Relaxed structures: I-42d ZnSiAs2(110) on P-4m2 Ga2AsP(100) [zincblende (110)]

1 cell of ZnSiAs2(110) on 2 of Ga2AsP(100), with [1-11] along [011]; the film is strained by +2.0% and −1.1% in the plane and −0.5% along its normal. The learned potential PET-MAD placed the film on the substrate, for up to three pairs of terminations. DFT then relaxed up to 6 Å on each side of the interface, with the rest of the substrate held and the rest of the film rigid, and the same atoms of each slab alone.

The interface (36 As, 24 Ga, 12 P, 12 Si and 12 Zn atoms), relaxed in r2SCAN+rVV10:
96
Lattice="3.9122 5.5611 0 -3.9122 5.5611 0 0 0 60.48" pbc="T T F"
As 0 0.17 7.4
As 0 5.731 7.4
Ga -1.956 4.547 8.136
Ga 1.956 4.547 8.136
Ga 0.007 1.435 9.522
Ga 0.007 6.996 9.522
P -1.951 2.784 9.669
P -1.951 8.345 9.669
As 0.004 0.038 11.562
Ga -1.952 4.15 11.62
Ga 1.96 4.15 11.62
As 0.004 5.599 11.562
Ga 0 1.439 13.547
P -1.956 2.781 13.547
P 1.956 2.781 13.547
Ga 0 7 13.547
As 0 0 15.503
Ga -1.956 4.122 15.503
Ga 1.956 4.122 15.503
As 0 5.561 15.503
Ga 0 1.439 17.459
P -1.956 2.781 17.459
P 1.956 2.781 17.459
Ga 0 7 17.459
As 0 0 19.416
Ga -1.956 4.122 19.416
Ga 1.956 4.122 19.416
As 0 5.561 19.416
Ga 0 1.439 21.372
P -1.956 2.781 21.372
P 1.956 2.781 21.372
Ga 0 7 21.372
As 0 0 23.328
Ga -1.956 4.122 23.328
Ga 1.956 4.122 23.328
As 0 5.561 23.328
Ga -0.003 1.435 25.291
P 1.955 2.783 25.294
Ga -0.002 6.998 25.279
P 1.953 8.333 25.261
Ga -1.958 4.095 27.213
Ga 1.948 4.146 27.242
As -0.026 5.56 27.227
As -3.896 5.561 27.258
Ga -0.06 1.452 29.215
Ga 0.051 6.971 29.2
P -1.946 8.343 29.224
P 1.936 8.35 29.153
Zn -1.911 4.082 31.082
Si 1.884 4.135 31.073
As 0.019 5.517 31.128
As -0.036 11.047 31.161
As -1.988 8.28 32.987
Si -0.006 1.347 33.075
Zn 0.007 6.874 33.112
As 1.986 8.287 33.122
Si -1.957 4.112 35.036
Zn 1.952 4.095 35.02
As 0.041 11.063 34.98
As -0.046 5.495 35.103
Zn -0.008 1.326 36.996
Si -0.002 6.891 37.002
As -1.917 8.278 37.05
As 1.907 8.289 36.952
As 0.041 5.497 38.918
Zn -1.962 4.108 38.971
Si 1.958 4.112 38.966
As 3.866 5.509 39.015
Si -0.002 1.33 40.937
As 1.907 2.728 40.887
Zn -0.008 6.887 40.931
As 1.996 8.278 40.985
Si -1.955 4.112 42.901
Zn 1.951 4.108 42.906
As -0.046 5.509 42.95
As 0.041 11.059 42.853
As 1.907 8.289 44.822
Zn -0.008 1.326 44.866
Si -0.002 6.891 44.872
As -1.917 8.278 44.919
Zn -1.962 4.108 46.841
Si 1.958 4.112 46.836
As 0.041 5.497 46.788
As 3.866 5.509 46.885
Si -0.017 1.335 48.793
As 1.911 2.718 48.771
As -1.915 2.752 48.845
Zn 0.018 6.894 48.784
As 0.021 11.042 50.693
Si -1.936 4.144 50.791
As 0.009 5.505 50.828
Zn 1.98 4.012 50.883
Zn 0.056 1.698 52.305
Si -0.128 7.342 52.27
As 1.86 8.46 52.8
As 2 2.858 53.102

The strained slab of I-42d ZnSiAs2(110) alone (24 As, 12 Si and 12 Zn atoms), relaxed in r2SCAN+rVV10:
48
Lattice="3.9122 5.5611 0 -3.9122 5.5611 0 0 0 35.84" pbc="T T F"
As 0.054 5.648 6.715
As 3.804 5.69 7.051
Zn -1.899 4.52 7.542
Si 1.816 4.56 7.589
Zn 0.042 6.795 8.949
As -1.949 8.269 8.999
Si 0.008 1.365 9.052
As 1.982 8.281 9.143
Zn 1.975 4.12 11.047
As -3.867 5.538 10.987
Si -1.975 4.12 11.052
As -0.053 5.506 11.066
Zn -0.009 1.329 12.998
Si -0.003 6.895 13.004
As 1.906 8.293 12.955
As -1.918 8.282 13.052
As 0.04 5.501 14.92
Zn -1.963 4.112 14.973
Si 1.956 4.115 14.968
As 3.864 5.513 15.017
Si -0.003 1.334 16.939
As 1.906 2.732 16.89
Zn -0.009 6.891 16.933
As 1.994 8.282 16.987
Si -1.956 4.115 18.903
Zn 1.949 4.112 18.908
As 0.04 11.062 18.855
As -0.048 5.513 18.952
As 1.906 8.293 20.825
Zn -0.009 1.329 20.868
Si -0.003 6.895 20.874
As -1.918 8.282 20.922
Zn -1.963 4.112 22.843
Si 1.956 4.115 22.838
As 0.04 5.501 22.79
As 3.864 5.513 22.887
Si -0.019 1.339 24.795
As 1.91 2.721 24.774
As -1.916 2.756 24.847
Zn 0.016 6.898 24.786
As 0.019 11.046 26.695
Si -1.937 4.148 26.794
As 0.008 5.508 26.83
Zn 1.979 4.016 26.885
Zn 0.055 1.702 28.308
Si -0.13 7.346 28.273
As 1.858 8.464 28.802
As 1.998 2.861 29.105

The interface (36 As, 24 Ga, 12 P, 12 Si and 12 Zn atoms), relaxed in r2SCAN+rVV10:
96
Lattice="3.9122 5.5611 0 -3.9122 5.5611 0 0 0 60.48" pbc="T T F"
P -1.956 2.947 7.428
P 1.956 2.947 7.428
Ga -0.001 1.808 7.969
Ga -0.001 7.369 7.969
Ga -1.951 4.116 9.496
Ga 1.961 4.116 9.496
As 0.005 5.553 9.539
As 0.005 11.114 9.539
Ga 0.002 1.444 11.51
P -1.955 2.796 11.496
P 1.958 2.796 11.496
Ga 0.002 7.005 11.51
As 0 0 13.457
Ga -1.956 4.122 13.457
Ga 1.956 4.122 13.457
As 0 5.561 13.457
Ga 0 1.439 15.414
P -1.956 2.781 15.414
P 1.956 2.781 15.414
Ga 0 7 15.414
As 0 0 17.37
Ga -1.956 4.122 17.37
Ga 1.956 4.122 17.37
As 0 5.561 17.37
Ga 0 1.439 19.326
P -1.956 2.781 19.326
P 1.956 2.781 19.326
Ga 0 7 19.326
As 0 0 21.282
Ga -1.956 4.122 21.282
Ga 1.956 4.122 21.282
As 0 5.561 21.282
Ga 0 1.439 23.238
P -1.956 2.781 23.238
P 1.956 2.781 23.238
Ga 0 7 23.238
Ga -1.961 4.128 25.19
Ga 1.956 4.129 25.176
As -0.001 5.567 25.212
As 3.908 5.563 25.186
P -1.947 2.785 27.145
P 1.936 2.777 27.109
Ga -0.004 1.423 27.152
Ga -0.007 7.023 27.168
Ga 2.014 4.105 29.048
Ga -2.023 4.155 29.075
As 0.014 5.553 29.146
As 3.886 5.592 29.113
Zn 0.043 1.329 31.129
Si -0.073 6.928 31.084
As -1.934 8.31 31.059
As 1.916 8.275 31.109
Si -1.964 4.142 33.029
As -0.036 5.512 32.984
Zn 1.953 4.102 33.052
As 0.024 11.068 33.118
As -1.918 2.734 34.938
Si -0.004 1.344 35.016
Zn -0.009 6.895 35.005
As 1.905 2.731 35.064
As 3.859 5.517 36.924
Zn -1.969 4.115 36.968
Si 1.949 4.12 36.973
As 0.035 5.507 37.021
Zn -0.01 1.336 38.942
Si -0.003 6.901 38.937
As -1.919 8.287 38.889
As 1.905 8.298 38.986
Si -1.963 4.12 40.908
Zn 1.943 4.115 40.903
As -0.053 5.517 40.859
As 0.035 11.068 40.956
As 1.993 8.287 42.824
Si -0.003 1.34 42.872
As 1.905 2.737 42.921
Zn -0.01 6.897 42.877
Zn -1.969 4.115 44.837
Si 1.949 4.12 44.843
As 3.859 5.517 44.794
As 0.035 5.507 44.891
Zn -0.01 1.336 46.812
Si -0.003 6.901 46.807
As -1.919 8.287 46.759
As 1.905 8.298 46.856
As -0.05 5.507 48.743
Si -1.978 4.125 48.764
Zn 1.969 4.122 48.755
As -3.875 5.542 48.817
As 1.972 8.27 50.664
Si 0.016 1.372 50.763
As -1.951 8.294 50.799
Zn 0.02 6.801 50.854
Si 1.823 4.57 52.242
Zn -1.905 4.488 52.277
As 3.811 5.689 52.771
As 0.039 5.647 53.074
